Ti3MoRu2 (P-3m1)

This crystal was built from Ti3MoRh2 (P-3m1; itself a constructed crystal) by replacing Rh by Ru.

Method
The geometry is from PBEsol (GPAW, 650 eV cutoff) under symmetry constraints. Values from the machine-learned potential MACE-MPA-0 follow a separate relaxation.

Computing times, on virtual CPUs of a shared Intel Xeon server
Method | k-points | One run
PBEsol (GPAW) | 9×9×3 | 3.7 min on 8 CPUs
r2SCAN (VASP) | 9×9×3 | not given
MACE-MPA-0 | n/a | under 1 s on 1 CPU
One run is the wall time to compute the 12-atom cell from scratch, at fixed geometry with those k-points, plus any analysis of its bands, orbitals and charges, which differs between methods.

The density of states is a broadened average over interpolated bands, and can be 20% or more from the value at the Fermi level itself.

Properties
Property | PBEsol | MACE-MPA-0
Formation energy (eV/atom) | −0.507 | −0.537
Volume per atom (Å³) | 14.48 | 14.83
Bulk modulus (GPa) | n/a | 205
Density of states within 0.4 eV of E_F (states/eV per atom) | 0.79 | n/a

It has no band gap in PBEsol, and the states at the Fermi level are mainly Ru d, Mo d and Ti d.

Stability
At 0 K, MACE-MPA-0 finds no imaginary vibration in a supercell of 48 atoms.

Structure
The crystal is trigonal (P-3m1). Its primitive cell in extended XYZ format, in Å:
12
Lattice="4.3427 0 0 -2.1714 3.7609 0 0 0 10.6386" pbc="T T T"
Ti 0 0 2.685
Ti 0 0 7.953
Ti 0 2.507 0.899
Ti 2.171 1.254 9.74
Ti 0 2.507 6.196
Ti 2.171 1.254 4.443
Mo 0 2.507 8.838
Mo 2.171 1.254 1.8
Ru 0 0 0
Ru 0 0 5.319
Ru 0 2.507 3.575
Ru 2.171 1.254 7.064